Relaxed structures: Ge/Si0.75Ge0.25 on Si0.625Ge0.375(001)

Each layer is strained to the substrate's lattice, and an alloy is one quasirandom cell.

Bulk Si0.75Ge0.25, strained in its (001) plane (8 Ge and 24 Si atoms), relaxed in r2SCAN+rVV10:
32
Lattice="7.798 0 0 0 7.798 0 0 0 10.9083" pbc="T T T"
Si 0.004 0.008 0.688
Si 3.895 0.004 0.682
Si 0.024 3.893 0.661
Si 3.876 3.897 0.656
Si 5.841 0.024 2.021
Si 1.953 3.902 2.028
Ge 5.845 3.874 2.014
Si 1.957 7.795 2.034
Si 1.977 1.949 3.366
Si 5.819 1.929 3.392
Si 1.954 5.849 3.388
Ge 5.844 5.87 3.416
Ge 0.003 1.941 4.724
Si 3.894 1.966 4.747
Si 3.867 5.832 4.774
Si 0.032 5.856 4.754
Ge 3.895 0.006 6.143
Ge 0.026 3.916 6.135
Si 3.874 3.892 6.115
Ge 0.004 7.779 6.165
Si 1.954 0.024 7.53
Si 1.978 3.875 7.508
Ge 5.819 3.903 7.525
Si 5.844 7.795 7.546
Si 1.954 1.949 8.872
Si 5.846 1.93 8.898
Ge 1.958 5.849 8.879
Si 5.842 5.869 8.905
Si 0.01 1.947 10.226
Si 3.89 1.943 10.231
Si 3.917 5.856 10.258
Si 7.782 5.852 10.253

A superlattice of the two layers (59 Ge and 37 Si atoms), relaxed in r2SCAN:
96
Lattice="7.798 0 0 0 7.798 0 0 0 33.6168" pbc="T T T"
Ge 3.888 0.002 0.69
Ge 0.006 3.92 0.704
Ge 3.894 3.896 0.683
Ge 0.011 7.776 0.713
Ge 1.953 3.897 2.144
Ge 5.845 3.903 2.133
Ge 5.843 7.793 2.133
Ge 1.955 0.001 2.152
Ge 5.847 1.949 3.574
Ge 1.951 1.95 3.586
Ge 1.954 5.847 3.585
Ge 5.844 5.848 3.58
Ge 3.901 1.95 5.023
Ge 7.796 1.95 5.021
Ge -0.001 5.847 5.02
Ge 3.9 5.848 5.027
Ge 3.9 0.001 6.464
Ge 7.797 0 6.461
Ge 3.9 3.898 6.465
Ge 7.796 3.899 6.463
Ge 1.949 0 7.903
Ge 5.849 0 7.905
Ge 1.949 3.899 7.903
Ge 5.849 3.899 7.905
Ge 1.949 1.95 9.345
Ge 5.848 1.95 9.345
Ge 1.949 5.848 9.345
Ge 5.848 5.848 9.344
Ge 7.797 1.95 10.785
Ge 3.9 1.95 10.786
Ge 3.9 5.848 10.785
Ge 7.797 5.848 10.785
Ge 3.901 0 12.225
Ge 7.796 0 12.223
Ge -0.001 3.899 12.226
Ge 3.899 3.899 12.228
Ge 5.849 0 13.669
Ge 1.948 3.9 13.667
Ge 5.85 3.899 13.67
Ge 1.948 7.797 13.658
Ge 1.948 1.943 15.096
Ge 5.849 1.949 15.113
Ge 5.851 5.849 15.111
Ge 1.946 5.855 15.102
Ge 3.889 1.946 16.547
Ge 3.895 5.853 16.545
Ge 0.009 1.944 16.553
Ge 0.004 5.855 16.559
Si 0.029 3.896 17.927
Si 3.869 3.902 17.917
Si 3.895 7.796 17.937
Si 0.003 0.004 17.957
Si 5.837 0.018 19.275
Si 1.954 3.903 19.289
Ge 5.843 3.879 19.265
Si 1.96 7.794 19.289
Si 1.979 1.948 20.621
Si 5.817 1.929 20.641
Si 1.955 5.851 20.646
Ge 5.843 5.87 20.676
Ge 0.002 1.941 21.976
Si 3.895 1.966 22.002
Si 3.866 5.832 22.032
Si 0.032 5.856 22.01
Ge 3.895 0.007 23.4
Ge 0.026 3.916 23.391
Si 3.874 3.891 23.371
Ge 0.003 7.78 23.421
Si 1.954 0.025 24.787
Si 1.978 3.874 24.764
Ge 5.818 3.903 24.782
Si 5.844 7.795 24.805
Si 1.954 1.949 26.13
Ge 1.958 5.849 26.136
Si 5.845 1.929 26.157
Si 5.842 5.87 26.164
Si 0.011 1.947 27.482
Si 3.889 1.942 27.489
Si 3.916 5.856 27.517
Si 7.782 5.852 27.51
Si 0.024 3.892 28.827
Si 3.876 3.895 28.823
Si 0.005 0.009 28.85
Si 3.894 0.005 28.851
Si 5.845 0.025 30.183
Si 1.953 3.902 30.194
Ge 5.846 3.872 30.182
Si 1.954 7.795 30.203
Si 1.976 1.951 31.533
Si 5.822 1.924 31.562
Si 1.95 5.848 31.557
Ge 5.849 5.875 31.579
Ge 0.006 1.945 32.901
Si 3.892 1.946 32.906
Si 0.03 5.852 32.927
Si 3.87 5.851 32.926
